Relaxed surfaces of Ti3Sc3La5O18 (P-1)

Miller indices refer to the conventional cell with roughly a = 7.9 Å, b = 12.5 Å, c = 7.9 Å, alpha = 90.0°, beta = 90.0°, gamma = 108.4°. A slab's termination, or an adsorbate's site, needn't be the most stable one. Unless it was free, the lattice is the bulk crystal's, which may come from another functional.

A (010) slab (10 La, 36 O, 6 Sc and 6 Ti atoms), relaxed in r2SCAN with the first 19 atoms held:
58
Lattice="7.9185 0 0 0.0114 7.9415 0 0 0 25.9505" pbc="T T F"
La 5.928 5.941 11.734
La 5.913 2.048 11.803
O 0.252 7.919 11.831
La 1.962 1.821 11.944
O 4.306 4.092 11.864
O 7.523 4.065 11.999
O 3.775 7.886 11.987
O 5.896 7.49 13.646
O 4.328 1.93 13.698
O 7.491 2.008 13.713
O 1.86 3.502 13.69
Sc 0.038 7.871 13.841
Ti 3.923 7.878 13.849
Ti 0.021 3.969 13.866
Sc 3.876 3.991 13.859
O 2.045 0.373 14.145
O 5.945 4.209 14.281
O 0.198 5.837 14.252
O 3.724 6.018 14.288
O 4.061 7.411 7.802
O 0.545 4.091 7.861
O 3.583 4.081 7.982
La 5.927 6.123 8.037
O 7.819 7.579 7.955
La 1.985 2.332 8.185
La 2.024 5.959 8.212
O 1.94 7.861 9.62
O 5.875 3.777 9.733
Sc 3.958 0.027 9.84
Ti 7.917 0.021 9.84
Ti 4.003 4.012 9.913
Sc 7.91 4.013 9.916
O 4.323 5.917 9.897
O 7.536 6.008 9.909
O 0.321 1.957 9.981
O 3.641 2.055 10.041
O 5.993 0.202 10.142
O 2.05 4.132 10.085
La 5.911 2.114 15.757
O 7.563 0.227 15.901
O 4.297 0.254 15.871
O 0.217 3.641 15.872
O 3.663 3.674 15.894
La 5.912 6.022 15.882
La 1.94 1.919 16.109
La 1.951 5.887 16.103
O 5.853 3.904 17.488
O 4.025 5.887 17.512
O 7.85 5.993 17.515
O 1.933 7.842 17.5
Ti 7.783 0.038 17.728
Ti 3.908 3.901 17.703
Sc 4.007 0.01 17.854
Sc 7.885 3.929 17.853
O 2.033 4.117 17.913
O 0.132 1.879 17.958
O 3.838 2.06 17.972
O 6.032 7.915 18.139

A (010) slab (10 La, 36 O, 6 Sc and 6 Ti atoms), relaxed in r2SCAN with the first 26 atoms held:
58
Lattice="7.9185 0 0 0.0114 7.9415 0 0 0 27.6336" pbc="T T F"
O 4.155 0.055 11.74
O 0.406 3.876 11.727
La 5.968 6.12 11.783
O 7.677 0.023 11.895
O 3.624 3.85 11.862
La 2.017 5.894 11.923
La 2.002 2.001 11.992
O 1.936 7.804 13.434
O 4.3 5.909 13.59
O 5.874 3.755 13.712
O 7.585 6.007 13.655
Ti 0 0 13.817
Sc 3.959 0 13.817
Sc 0.006 3.971 13.817
Ti 3.965 3.971 13.817
O 2.056 4.187 13.922
O 0.344 1.935 13.979
O 3.63 2.032 14.044
O 5.994 0.137 14.199
La 5.928 5.941 15.641
La 5.913 2.048 15.711
O 0.252 7.919 15.738
O 4.306 4.092 15.771
La 1.962 1.821 15.851
O 7.523 4.065 15.906
O 3.775 7.886 15.894
O 0.672 7.93 7.798
La 2.231 1.738 7.916
O 3.642 7.888 7.969
O 2.962 3.953 8.109
La 2.189 6.157 8.087
O 0.423 2.274 9.473
Sc 7.889 0.153 9.696
O 0.527 5.574 9.711
O 3.68 1.923 9.809
Sc 4.082 3.902 9.832
O 5.912 7.561 9.776
Ti 4.107 0.041 9.887
Ti 7.758 3.916 10.018
O 3.644 5.914 10.049
O 6.02 4.222 10.073
O 1.943 0.003 10.223
O 5.987 7.938 17.411
O 4.286 2.028 17.584
O 1.91 3.719 17.561
Ti 0.172 4.026 17.616
Ti 3.823 7.9 17.747
Sc 3.848 4.04 17.801
O 4.25 6.019 17.824
O 2.017 0.38 17.857
O 7.403 2.367 17.923
Sc 0.041 7.789 17.938
O 7.507 5.668 18.161
La 5.741 1.785 19.547
O 4.968 3.989 19.525
O 4.288 0.053 19.665
La 5.699 6.203 19.718
O 7.258 0.011 19.836

A (001) slab (20 La, 72 O, 12 Sc and 12 Ti atoms), relaxed in r2SCAN with the first 52 atoms held:
116
Lattice="7.9415 0 0 3.948 11.9575 0 0 0 31.4525" pbc="T T F"
Ti 0 0 12.14
Sc 3.971 0 12.14
Sc 7.871 3.932 12.094
Ti 3.969 3.956 12.105
Sc 4.018 8.026 12.185
Ti 7.92 8.001 12.174
O 8.201 5.998 12.413
O 6.052 7.616 12.351
O 3.97 10.037 12.39
O 4.065 2.091 12.53
O 9.954 11.797 12.482
O 2.007 3.805 12.552
O 8.385 8.186 14.013
O 0.134 0.392 14.063
La 5.938 1.834 14.13
La 2.045 1.904 14.139
O 4.207 4.381 14.098
La 2.033 5.831 14.111
La 6.065 5.87 14.115
La 10.065 9.933 14.109
O 7.487 3.746 14.154
O 3.572 7.732 14.204
O 7.7 11.862 14.19
O 4.086 1.972 15.748
O 1.925 3.806 15.714
O 8.18 5.932 15.738
O 9.852 11.748 15.767
O 5.866 7.597 15.876
O 3.998 9.899 15.913
Sc 7.893 8.027 16.029
Ti 3.965 0.019 16.099
Sc 7.936 0.019 16.099
Ti 7.872 3.959 16.127
Ti 4.006 8.037 16.07
Sc 3.985 3.969 16.168
O 7.88 2.097 16.285
O 6.012 4.398 16.322
O 2.026 0.248 16.43
O 7.792 10.024 16.449
O 3.698 6.064 16.459
O 9.953 8.19 16.484
O 4.179 0.134 18.007
O 8.306 4.264 17.993
O 4.391 8.25 18.043
La 1.813 2.063 18.089
La 5.813 6.126 18.083
La 9.845 6.165 18.086
O 7.672 7.615 18.1
La 9.833 10.092 18.059
La 5.94 10.162 18.068
O 11.744 11.604 18.135
O 3.493 3.81 18.185
O 3.695 2.009 7.948
O 8.371 5.634 7.894
O 9.769 11.874 7.92
O 5.861 7.716 8.005
O 8.279 2.22 8.104
O 4.006 9.873 8.067
Sc 7.843 0.076 8.166
Sc 7.909 7.893 8.161
Ti 4.043 0.227 8.312
Ti 4.029 8.063 8.299
Sc 4.111 3.91 8.365
Ti 7.782 3.986 8.386
O 3.813 5.947 8.535
O 9.992 8.015 8.521
O 7.869 9.916 8.527
O 5.96 11.938 8.476
O 6.007 4.167 8.61
La 9.834 10.028 9.988
La 5.971 10.129 9.995
O 4.16 0.248 10.09
La 1.847 1.901 10.11
O 8.425 4.123 10.086
La 9.893 6.115 10.137
O 7.693 7.504 10.11
O 4.329 8.199 10.121
O 11.697 11.695 10.12
O 3.445 3.766 10.209
La 5.781 6.112 10.18
O 7.852 9.855 11.644
O 1.934 0.11 11.732
O 9.879 8.118 11.673
O 3.741 5.951 11.815
O 7.942 1.914 11.882
O 5.834 4.309 11.861
O 9.884 8.324 19.712
O 1.928 0.248 19.777
O 7.754 1.927 19.843
O 5.866 4.465 19.764
O 3.629 5.982 19.775
O 7.71 9.881 19.76
Ti 4.007 3.923 19.995
Sc 7.882 3.937 20.018
Sc 3.966 0.02 20.142
O 4.259 2.121 20.136
Sc 4.04 7.983 20.157
Ti 7.924 7.993 20.188
Ti 3.975 11.941 20.178
O 8.306 6.007 20.28
O 6.048 7.509 20.298
O 9.948 11.583 20.325
O 2.013 3.688 20.426
O 4.124 10.024 20.373
La 5.979 1.87 21.81
O 4.299 4.313 21.894
La 6.018 5.754 21.896
La 10.115 9.673 21.885
O 7.919 0.448 22.026
O 7.3 3.9 22.008
O 8.372 8.107 21.964
La 2.099 5.619 22.057
O 3.458 7.735 22.108
O 4.041 0.54 22.178
La 2.041 2.006 22.197
O 1.973 3.816 23.342

A (100) slab (20 La, 72 O, 12 Sc and 12 Ti atoms), relaxed in r2SCAN with the first 53 atoms held:
116
Lattice="7.9185 0 0 -0.0524 12.5923 0 0 0 30.7959" pbc="T T F"
Ti 0 0 12.162
Sc 3.959 0 12.162
O 5.994 0.406 12.152
O 1.873 12.186 12.173
La 1.945 6.426 12.27
O 0.241 1.818 12.786
O 3.538 8.39 12.807
O 3.763 1.955 12.866
O 0.375 8.351 12.876
O 2.045 4.139 13.136
La 5.904 10.09 13.254
Sc 0.026 3.712 13.462
Ti 3.911 3.721 13.458
La 1.953 10.152 13.513
O 5.885 3.406 13.763
O 4.291 5.692 13.786
O 7.617 5.776 13.796
O 7.522 11.832 13.949
O 4.237 11.74 14.021
O 6.006 7.905 14.302
La 5.917 1.105 14.634
Sc 3.99 7.591 14.714
Ti 7.845 7.591 14.691
O 1.921 7.121 14.789
O 3.712 3.554 15.361
O 0.343 9.334 15.367
O 3.56 9.454 15.435
O 0.187 3.464 15.522
La 5.912 4.977 15.779
O 1.992 11.515 15.76
Ti 3.901 11.347 15.933
Sc 7.86 11.347 15.933
La 1.943 5.125 16.087
O 5.81 11.18 16.105
O 7.668 6.639 16.343
O 4.295 0.649 16.431
O 7.512 0.769 16.498
O 4.142 6.548 16.505
O 5.934 2.981 17.077
Ti 0.01 2.512 17.175
Sc 3.865 2.512 17.152
La 1.938 8.997 17.231
O 1.848 2.198 17.564
O 3.566 10.955 17.845
O 0.281 10.863 17.917
O 0.238 4.326 18.07
O 3.563 4.41 18.08
O 1.97 6.696 18.103
Ti 3.943 6.381 18.408
Sc 7.829 6.391 18.404
La 5.849 12.543 18.353
La 1.951 0.013 18.612
O 5.81 5.964 18.729
O 3.867 6.316 7.935
O 2.145 0.66 8.043
O 0.113 6.042 8.022
O 5.76 1.11 8.347
Sc 7.845 1.332 8.447
Ti 3.887 1.325 8.548
La 5.898 7.514 8.462
La 1.961 7.526 8.627
O 7.837 8.922 8.768
O 3.771 3.024 8.985
O 4.008 9.033 8.97
O 7.853 3.118 9.072
Ti -0.008 5.069 9.521
Sc 3.913 5.07 9.487
O 5.967 5.401 9.644
La 1.931 11.401 9.887
O 1.881 4.866 9.988
O 0.323 0.654 10.243
O 3.614 0.714 10.245
O 0.191 6.769 10.588
O 3.634 6.885 10.591
O 1.968 9.136 10.631
Ti 3.939 8.858 10.824
Sc 7.844 8.853 10.813
La 5.945 2.563 10.956
La 1.931 2.71 11.044
O 5.824 8.464 11.081
O 4.038 10.675 11.403
O 4.309 4.166 11.493
O 7.54 4.168 11.474
O 7.687 10.805 11.452
La 5.929 6.191 12.097
O 4.35 1.737 19.038
O 7.457 1.765 18.984
O 4.048 8.123 19.043
O 7.624 8.306 19.046
O 5.932 10.558 19.547
La 5.924 3.813 19.721
Sc 3.912 10.048 19.726
Ti 7.868 9.996 19.737
O 1.864 9.73 19.791
La 1.947 3.895 19.852
O 3.478 5.778 20.291
O 0.426 5.854 20.334
O 0.021 12.002 20.407
O 3.812 12.086 20.421
O 2.043 1.488 20.617
Ti 3.991 1.363 20.799
Sc 7.87 1.366 20.909
O 7.776 3.349 21.216
La 5.866 7.605 21.197
O 4.049 3.183 21.265
La 2.031 7.644 21.349
O 5.819 1.017 21.417
O 7.432 9.509 21.496
O 4.449 9.525 21.593
O 5.968 5.233 21.822
La 5.901 11.23 21.843
Ti 0.044 5.241 22.039
Sc 3.897 5.12 22.185
O 1.849 4.859 22.36
O 0.018 6.946 22.616
O 3.852 7.034 22.563

A (1-10) slab (20 La, 72 O, 12 Sc and 12 Ti atoms), relaxed in r2SCAN with the first 52 atoms held:
116
Lattice="7.9185 0 0 -0.0638 12.6066 0 0 0 30.7384" pbc="T T F"
Sc -0.006 1.258 12.207
Ti 3.954 1.258 12.207
La 5.91 7.393 12.198
La 1.933 7.73 12.216
O 5.862 1.227 12.445
O 4.317 5.498 12.942
O 7.479 5.487 12.864
O 3.549 12.049 12.94
O 5.995 10.13 12.959
O 0.331 11.912 12.958
La 5.902 3.663 13.431
Sc 3.978 10.125 13.477
Ti 7.833 10.111 13.458
La 1.951 3.868 13.601
O 7.605 8.121 13.827
O 1.909 9.793 13.818
O 4.28 8.048 13.869
O 3.618 2.087 13.974
O 0.333 2.057 14.087
O 2.033 6.415 14.278
La 1.99 0.151 14.653
Sc 0.015 6.267 14.794
Ti 3.9 6.273 14.785
O 5.874 6.203 15.218
O 0.23 4.345 15.386
O 3.752 4.503 15.367
O 7.656 10.337 15.353
O 4.131 10.36 15.536
O 5.982 2.835 15.722
La 5.901 8.668 15.894
Ti -0.011 2.516 15.973
Sc 3.948 2.516 15.973
La 1.931 8.97 16.052
O 1.913 2.196 16.224
O 3.701 7.277 16.41
O 4.144 0.528 16.579
O 7.666 0.686 16.56
O 0.176 7.301 16.593
O 1.958 11.435 16.728
Ti 3.932 11.365 17.161
Sc 7.817 11.371 17.152
La 5.905 4.88 17.293
O 5.798 11.223 17.668
O 7.563 2.975 17.859
O 4.277 2.944 17.972
O 5.922 7.845 18.128
O 0.227 9.517 18.119
O 3.552 9.59 18.077
La 5.945 1.163 18.345
La 1.994 1.368 18.515
Ti -0.002 7.527 18.488
Sc 3.853 7.513 18.469
O 7.879 7.456 7.968
O 3.967 7.697 8.03
O 6.129 0.651 8.075
La 5.884 6.297 8.54
Sc 3.879 12.486 8.466
O 1.759 12.585 8.452
La 1.925 6.364 8.643
Ti 7.772 12.498 8.585
O 3.975 4.804 8.872
O 7.454 10.8 8.927
O 4.182 10.691 8.974
O 7.869 4.694 9.092
O 1.994 8.911 9.443
Sc -0.036 8.789 9.469
Ti 3.85 8.784 9.477
La 5.935 2.497 9.837
O 5.83 8.593 9.973
O 4.294 0.482 10.29
O 7.584 0.45 10.293
O 0.275 6.987 10.62
O 3.58 7.094 10.585
O 5.934 5.381 10.701
Ti -0.003 5.02 10.925
Sc 3.879 5.002 10.9
La 5.82 11.097 10.872
La 1.948 11.374 11.021
O 1.855 4.956 11.346
O 4.316 3.048 11.43
O 7.482 3.165 11.445
O 3.65 9.747 11.443
O 0.29 9.702 11.489
O 2.06 1.262 11.899
O 4.204 5.551 18.916
O 7.526 5.746 18.985
O 0.4 12.13 19.05
O 3.484 12.146 18.982
O 1.834 7.546 19.054
O 2.024 3.51 19.508
Ti 4.006 3.847 19.791
Sc 7.887 3.823 19.762
La 5.882 9.94 19.817
La 1.915 10.013 19.875
O 5.86 3.846 20.04
O 0.124 1.799 20.428
O 4.367 8.036 20.413
O 7.416 8.139 20.358
O 3.796 1.897 20.489
O 5.965 12.506 20.498
Ti -0.009 12.514 20.784
Sc 3.902 12.517 20.894
O 3.9 10.533 21.233
O 7.836 10.701 21.293
La 5.951 6.183 21.362
La 1.895 6.327 21.406
O 1.875 0.142 21.455
O 3.522 4.464 21.487
O 0.522 4.384 21.616
La 1.978 2.637 21.847
O 1.979 8.736 21.989
Ti 4.012 8.678 22.134
Sc 7.783 8.79 22.277
O 5.774 9.035 22.519
O 7.752 6.859 22.615
O 3.94 6.963 22.696

A (01-1) slab (20 La, 72 O, 12 Sc and 12 Ti atoms), relaxed in r2SCAN with the first 45 atoms held:
116
Lattice="7.9415 0 0 3.9593 14.3096 0 0 0 29.3909" pbc="T T F"
O 8.201 4.845 12.221
O 7.487 2.006 12.425
O 5.985 12.142 12.385
La 5.952 9.533 12.618
La 9.844 9.481 12.572
O 4.207 2.566 12.729
O 9.882 7.018 12.842
O 8.046 13.955 12.771
O 6.052 6.227 13.064
Ti 7.92 6.645 13.131
Sc 4.018 6.66 13.153
O 3.898 13.763 13.287
La 2.033 3.766 13.543
O 3.813 10.698 13.472
La 6.065 3.796 13.568
O 8.138 11.174 13.635
O 1.925 1.192 13.758
O 7.825 8.434 13.808
Sc 3.985 1.076 14.226
Ti 7.872 1.091 14.187
O 3.97 8.222 14.437
O 6.012 1.349 14.592
O 3.572 5.298 14.673
O 8.385 5.782 14.764
La 5.772 12.736 14.771
O 8.18 2.95 14.954
O 5.883 10.283 15.095
Ti 3.948 9.96 15.291
Sc 7.919 9.96 15.291
O 9.954 9.637 15.487
O 3.698 2.661 15.628
La 2.124 7.184 15.811
O 7.452 14.138 15.818
O 0.364 0.312 15.909
O 5.866 4.261 15.99
O 3.925 11.698 16.145
Ti 4.006 4.519 16.395
Sc 7.893 4.534 16.356
O 2.012 4.418 16.824
O 8.013 11.486 16.774
O 7.7 8.746 16.946
La 1.903 1.844 17.039
La 5.813 1.814 17.014
O 4.082 9.222 17.11
O 3.998 6.157 17.295
O 3.876 12.806 7.77
O 8.515 10.485 8.339
O 1.94 0.551 8.372
La 1.701 2.954 8.427
Ti 4.051 14.228 8.746
Sc 7.851 14.272 8.878
O 9.864 14.066 8.955
La 10.209 11.575 9.091
O 3.477 4.111 9.201
O 8.341 4.706 9.313
O 3.903 6.982 9.263
O 7.788 1.858 9.361
O 5.898 8.696 9.501
Sc 7.899 9.204 9.636
Ti 4.089 8.692 9.945
O 4.047 1.498 10.148
O 9.98 8.746 10.071
La 5.882 6.165 10.331
O 7.524 13.108 10.321
La 1.93 6.2 10.407
O 4.157 13.598 10.472
O 3.972 10.528 10.621
Ti 3.951 3.375 10.802
Sc 7.815 3.351 10.808
O 5.816 3.768 10.873
O 1.96 2.905 11.028
O 7.712 7.361 11.121
O 7.834 10.329 11.256
La 5.946 0.461 11.356
La 2.05 0.503 11.501
O 9.841 12.225 11.549
O 4.381 8.011 11.637
O 3.659 5.098 11.739
Sc 3.946 12.103 11.982
Ti 7.949 12.137 12.049
Ti 7.9 13.217 17.443
Sc 3.867 13.266 17.445
O 9.765 13.71 17.558
O 7.774 5.947 17.74
O 5.951 12.902 17.742
O 7.707 3.008 17.807
La 9.924 10.268 17.957
La 5.973 10.279 18.054
O 4.409 3.55 18.198
O 9.878 7.756 18.189
O 3.667 0.791 18.285
Ti 7.874 7.718 18.671
Sc 3.934 7.753 18.823
O 0.231 0.496 18.915
O 5.976 7.774 18.876
O 3.47 11.963 18.977
La 1.831 5.215 19.278
La 5.917 5.319 19.266
O 8.056 9.596 19.388
O 8.114 12.46 19.376
Ti 7.869 2.455 19.561
O 1.904 2.574 19.597
O 6.043 1.889 19.746
Sc 3.929 2.077 19.775
O 3.771 9.548 19.816
O 3.854 6.096 20.011
O 8.216 6.737 20.126
La 5.965 13.7 20.162
O 7.672 4.019 20.349
La 9.947 13.802 20.258
O 5.892 11.242 20.577
Sc 7.953 10.961 20.698
Ti 3.797 11.231 20.652
O 3.879 0.551 21.021
O 9.898 11.295 21.175
O 4.005 13.029 21.318

A (110) slab (20 La, 72 O, 12 Sc and 12 Ti atoms), relaxed in r2SCAN with the first 46 atoms held:
116
Lattice="7.9185 0 0 -0.041 16.8624 0 0 0 26.9412" pbc="T T F"
La 5.928 5.482 11.935
La 5.933 11.163 11.89
O 1.992 14.531 11.906
Sc 0.006 2.8 12.045
Ti 3.965 2.8 12.045
O 2.056 3.027 11.966
O 2.056 8.866 11.952
Ti 3.966 14.113 12.038
Sc 7.851 14.124 12.039
O 5.874 2.573 12.124
Sc 0.038 8.338 12.051
Ti 3.923 8.349 12.053
O 5.833 13.596 12.139
La 2.002 0.117 12.156
O 5.896 7.93 12.184
La 1.956 11.299 12.2
O 4.303 9.965 13.227
O 4.306 4.271 13.338
O 7.628 10.035 13.273
O 4.114 15.428 13.357
O 7.523 4.348 13.451
O 7.636 15.516 13.49
O 0.344 1.479 13.603
O 3.63 1.594 13.58
O 0.387 12.75 13.603
O 3.549 12.815 13.558
O 3.724 7.348 13.68
O 0.198 7.195 13.784
La 5.913 2.787 14.744
La 5.924 8.434 14.69
O 6.018 11.713 14.678
La 5.915 14.136 14.718
O 1.884 16.494 14.689
Ti 0.021 5.604 14.836
Sc 3.876 5.615 14.815
O 1.932 10.794 14.763
Ti 0 0 14.861
Sc 3.959 0 14.861
Sc 4.001 11.248 14.907
Ti 7.856 11.258 14.886
O 5.994 0.368 15.033
La 1.962 2.727 15.004
O 1.86 5.15 15.043
O 5.945 6.068 14.958
La 1.954 8.428 15.031
La 1.964 14.075 14.978
O 7.41 9.991 7.859
O 0.043 12.928 8.243
O 0.122 1.643 8.324
O 3.927 1.838 8.317
O 3.847 7.529 8.327
O 3.875 13.134 8.278
O 0.213 7.193 8.394
La 6.073 8.368 8.938
O 1.924 5.097 8.997
Ti 7.852 11.233 9.023
La 5.949 13.994 9.041
O 6.002 16.833 8.996
O 1.884 16.431 9.1
La 5.933 2.533 9.215
O 1.926 10.87 9.178
Sc 3.967 0.041 9.287
Ti 0.052 0.087 9.334
Sc 3.886 5.79 9.322
La 1.981 8.518 9.277
Sc 3.914 11.418 9.256
La 2.024 2.772 9.366
O 6.021 5.796 9.351
La 1.897 13.94 9.387
Ti 0.133 5.709 9.45
O 5.941 11.654 9.508
O 7.74 15.152 10.202
O 7.664 3.889 10.281
O 4.244 3.918 10.438
O 4.281 9.575 10.441
O 4.113 15.092 10.395
O 7.594 9.588 10.464
O 0.292 1.1 10.834
O 3.675 1.214 10.869
O 0.306 12.392 10.905
O 3.604 12.443 10.939
O 0.232 6.591 10.988
O 3.776 6.825 10.979
O 7.672 9.637 15.905
O 4.139 9.524 16.027
O 4.356 4.001 16.088
O 7.463 4.04 16.067
O 4.167 15.263 16.124
O 7.653 15.334 16.233
O 0.139 1.327 16.321
O 0.322 12.541 16.263
O 3.62 12.655 16.349
O 3.896 1.378 16.444
O 0.175 6.744 16.495
O 3.733 6.788 16.614
O 2.052 3.192 17.449
La 5.742 0.076 17.477
La 5.981 5.702 17.504
O 1.98 8.566 17.536
Ti 4.002 3.052 17.62
Ti 4.047 8.657 17.64
Sc 7.837 13.88 17.619
Sc 7.871 2.962 17.697
Ti 3.955 14.315 17.74
La 1.911 5.654 17.754
Sc 7.805 8.924 17.76
O 5.842 13.94 17.838
O 5.865 8.053 17.865
La 2.191 11.299 17.908
O 5.835 2.386 18.01
O 2.006 13.836 18.088
O 4.05 4.555 18.622
O 7.853 4.724 18.633
O 0.248 10.573 18.613
O 4.13 15.786 18.69
O 3.898 9.955 18.781

A (1-20) slab (20 La, 72 O, 12 Sc and 12 Ti atoms), relaxed in r2SCAN with the first 46 atoms held:
116
Lattice="7.9185 0 0 -0.0752 16.8944 0 0 0 26.7973" pbc="T T F"
O 5.983 16.692 11.541
O 5.982 5.784 11.645
O 5.922 11.341 11.565
La 1.99 2.905 11.885
La 1.922 14.212 11.945
Sc 4.042 0.024 12.006
Ti 7.897 0.004 11.996
Ti -0.011 5.61 12.012
Sc 3.948 5.61 12.012
Ti -0.002 11.217 12.029
Sc 3.853 11.196 12.018
La 5.905 8.315 12.14
La 5.899 13.902 12.079
O 1.913 5.436 12.38
O 1.837 11.422 12.484
O 1.898 16.774 12.459
O 7.594 15.281 13.213
O 7.501 9.827 13.28
O 4.269 15.234 13.283
O 4.144 4.101 13.441
O 7.666 4.234 13.354
O 4.283 9.713 13.357
O 7.563 6.862 13.496
O 7.468 12.494 13.525
O 7.72 1.05 13.591
O 4.277 6.885 13.611
O 4.305 12.538 13.591
O 4.195 1.153 13.744
O 2.022 2.647 14.332
O 2.022 13.955 14.377
O 2.033 8.337 14.595
Sc 7.881 2.778 14.74
La 5.945 5.457 14.738
La 1.995 0.139 14.826
Ti 3.996 2.777 14.751
La 1.994 5.716 14.8
Sc -0.017 8.415 14.823
Ti 3.942 8.415 14.823
La 5.89 11.114 14.846
La 5.889 16.692 14.819
La 1.939 11.373 14.907
Sc 0.003 14.053 14.905
Ti 3.889 14.054 14.895
O 5.851 8.494 15.05
O 5.862 2.876 15.268
O 5.862 14.184 15.313
O 4.097 15.33 7.901
O 4.01 12.263 8.218
O 7.827 0.756 8.307
O 4.027 1.15 8.32
O 7.876 6.513 8.29
O 7.818 12.061 8.286
O 3.972 6.704 8.398
O 2.055 8.722 8.813
O 2.045 3.045 8.862
O 1.941 14.043 8.903
La 2.049 16.624 8.865
O 5.834 3.16 8.979
Ti 3.88 13.922 9.012
La 5.735 16.603 9.043
La 1.924 5.559 9.066
La 1.981 11.261 9.115
Sc 7.891 2.52 9.217
La 5.884 11.137 9.235
Sc -0.038 13.813 9.233
Ti 3.971 2.67 9.295
La 5.951 5.594 9.25
Sc 0.099 8.282 9.35
Ti 3.832 8.274 9.426
O 5.861 8.554 9.423
O 5.859 14.071 9.542
O 3.825 10.125 10.22
O 3.727 4.457 10.314
O 0.123 10.157 10.439
O 0.227 4.399 10.454
O 0.326 15.639 10.456
O 3.56 15.678 10.453
O 3.73 1.725 10.843
O 3.609 12.927 10.836
O 0.384 1.529 10.896
O 0.194 7.153 10.898
O 0.191 12.872 10.943
O 3.761 7.394 10.956
O 3.674 15.708 15.846
O 3.53 4.338 16.021
O 0.156 15.768 16.043
O 0.479 4.347 16.067
O 0.266 9.995 16.071
O 3.721 9.971 16.116
O 3.749 12.684 16.2
O 0.26 6.99 16.327
O 3.65 7.11 16.34
O 0.142 12.578 16.312
O 3.708 1.613 16.384
O 0.205 1.588 16.477
O 6.03 5.322 17.24
O 5.984 0.175 17.413
La 1.792 8.301 17.478
La 5.899 2.681 17.642
Ti 0.052 5.319 17.553
Sc 3.952 5.437 17.618
Sc 3.877 11.313 17.571
Ti 0.081 16.706 17.626
La 2.042 2.753 17.667
Ti 0.015 10.888 17.687
Sc 3.828 16.471 17.695
O 5.989 11.492 17.792
La 6.177 13.997 17.784
O 1.955 11.025 17.965
O 1.941 0.314 18.058
O 1.851 5.867 18.104
O 4.319 14.838 18.523
O 4.03 3.667 18.596
O 7.865 3.804 18.568
O 0.007 9.405 18.601
O 7.666 15.436 18.772
